Relaxed structures: Pm-3m KMgF3(100) on P4/nmm BaHfN2(001)

1 cell of KMgF3(100) on 1 of BaHfN2(001), with [001] along [100]; the film is strained by +4.4% and +4.4% in the plane and −2.1% along its normal. The learned potential PET-MAD placed the film on the substrate, for up to three pairs of terminations. DFT then relaxed up to 6 Å on each side of the interface, with the rest of the substrate held and the rest of the film rigid, and the same atoms of each slab alone.

The interface (6 Ba, 15 F, 6 Hf, 5 K, 5 Mg and 12 N atoms), relaxed in r2SCAN+rVV10:
49
Lattice="4.1228 0 0 0 4.1228 0 0 0 56" pbc="T T F"
Ba 0.004 2.057 6.978
N 2.055 4.116 7.327
Hf 2.061 4.12 9.29
N 2.062 2.059 10.013
N 0 4.122 10.011
Hf 0.001 2.061 10.723
N 0 2.061 12.701
Ba 2.061 0 12.919
Ba 0 2.061 15.45
N 2.061 0 15.668
Hf 2.061 0 17.648
N 0 0 18.362
N 2.061 2.061 18.362
Hf 0 2.061 19.077
N 0 2.061 21.057
Ba 2.061 0 21.275
Ba 0 2.061 23.806
N 2.061 0 24.024
Hf 2.062 0.001 25.997
N 0.001 0.001 26.71
N 2.063 2.062 26.71
Hf 0.002 2.062 27.427
N 0.003 2.062 29.39
Ba 2.064 0.001 29.661
Mg 0.003 2.063 31.496
F 0.003 0.002 31.64
F 2.065 2.063 31.64
F 0.004 2.063 33.493
K 2.066 0.002 33.564
Mg 0.005 2.063 35.435
F 0.005 0.002 35.454
F 2.066 2.063 35.454
K 2.067 0.002 37.384
F 0.005 2.063 37.384
F 0.005 0.002 39.318
Mg 0.005 2.063 39.318
F 2.067 2.063 39.318
K 2.067 0.002 41.252
F 0.005 2.063 41.252
F 0.005 0.002 43.186
Mg 0.005 2.063 43.186
F 2.067 2.063 43.186
F 0.004 2.064 45.131
K 2.064 4.121 45.105
F 0.006 0.003 47.061
Mg 0.004 2.064 47.085
F 2.067 2.063 47.06
K 2.068 0.002 48.888
F 0.002 2.065 49.019

The strained slab of Pm-3m KMgF3(100) alone (15 F, 5 K and 5 Mg atoms), relaxed in r2SCAN+rVV10:
25
Lattice="4.1228 0 0 0 4.1228 0 0 0 30.72" pbc="T T F"
F 0.008 0.009 6.599
F 2.071 2.069 6.6
Mg 0.01 2.07 6.699
K 2.073 0.008 8.534
F 0.01 2.07 8.605
F 0.011 0.008 10.539
Mg 0.012 2.07 10.548
F 2.073 2.069 10.537
K 2.074 0.008 12.486
F 0.013 2.069 12.486
F 0.013 0.008 14.42
Mg 0.013 2.069 14.42
F 2.074 2.069 14.42
K 2.074 0.008 16.354
F 0.013 2.069 16.354
F 0.013 0.008 18.288
Mg 0.013 2.069 18.288
F 2.074 2.069 18.288
K 2.072 0.004 20.208
F 0.012 2.07 20.233
F 0.014 0.009 22.163
Mg 0.012 2.07 22.187
F 2.075 2.069 22.162
K 2.076 0.007 23.99
F 0.01 2.071 24.121

The interface (6 Ba, 15 F, 6 Hf, 5 K, 5 Mg and 12 N atoms), relaxed in r2SCAN+rVV10:
49
Lattice="4.1228 0 0 0 4.1228 0 0 0 56" pbc="T T F"
Ba 0.004 2.057 6.577
N 2.055 4.116 6.926
Hf 2.061 4.12 8.889
N 2.062 2.059 9.612
N 0 4.122 9.61
Hf 0.001 2.061 10.322
N 0 2.061 12.3
Ba 2.061 0 12.518
Ba 0 2.061 15.049
N 2.061 0 15.267
Hf 2.061 0 17.247
N 0 0 17.962
N 2.061 2.061 17.962
Hf 0 2.061 18.676
N 0 2.061 20.656
Ba 2.061 0 20.874
Ba 0 2.061 23.405
N 2.061 0 23.623
Hf 2.062 4.122 25.596
N 2.062 2.061 26.314
N 0 4.122 26.314
Hf 0 2.06 27.03
N 0.001 2.06 28.999
Ba 2.062 4.121 29.211
F 2.064 4.117 31.843
K 0.002 2.057 31.913
F 2.064 2.056 33.802
F 0.003 4.117 33.802
Mg 2.064 4.117 33.786
K 0.003 2.055 35.74
F 2.064 4.117 35.734
F 2.065 2.055 37.676
F 0.003 4.117 37.676
Mg 2.065 4.117 37.676
K 0.003 2.055 39.611
F 2.065 4.117 39.611
F 2.065 2.055 41.545
F 0.003 4.117 41.545
Mg 2.065 4.117 41.545
K 0.003 2.055 43.479
F 2.065 4.117 43.479
F 2.06 2.057 45.425
F 0.004 4.115 45.427
Mg 2.066 4.119 45.416
K 4.122 2.054 47.423
F 2.063 4.117 47.358
Mg 2.06 4.117 49.265
F 2.058 2.056 49.363
F 4.121 4.115 49.36

The strained slab of Pm-3m KMgF3(100) alone (15 F, 5 K and 5 Mg atoms), relaxed in r2SCAN+rVV10:
25
Lattice="4.1228 0 0 0 4.1228 0 0 0 30.72" pbc="T T F"
F 2.066 4.112 6.601
K 0.006 2.049 6.731
Mg 2.067 4.111 8.532
F 2.067 2.05 8.565
F 0.005 4.111 8.565
K 0.007 2.05 10.511
F 2.067 4.111 10.489
F 2.068 2.05 12.434
F 0.007 4.111 12.434
Mg 2.068 4.111 12.434
K 0.007 2.05 14.368
F 2.068 4.111 14.368
F 2.068 2.05 16.302
F 0.007 4.111 16.302
Mg 2.068 4.111 16.302
K 0.007 2.05 18.236
F 2.068 4.111 18.236
F 2.063 2.051 20.183
F 0.007 4.109 20.185
Mg 2.07 4.113 20.174
F 2.067 4.112 22.116
K 0.003 2.049 22.18
Mg 2.064 4.112 24.023
F 2.062 2.051 24.121
F 0.002 4.11 24.117
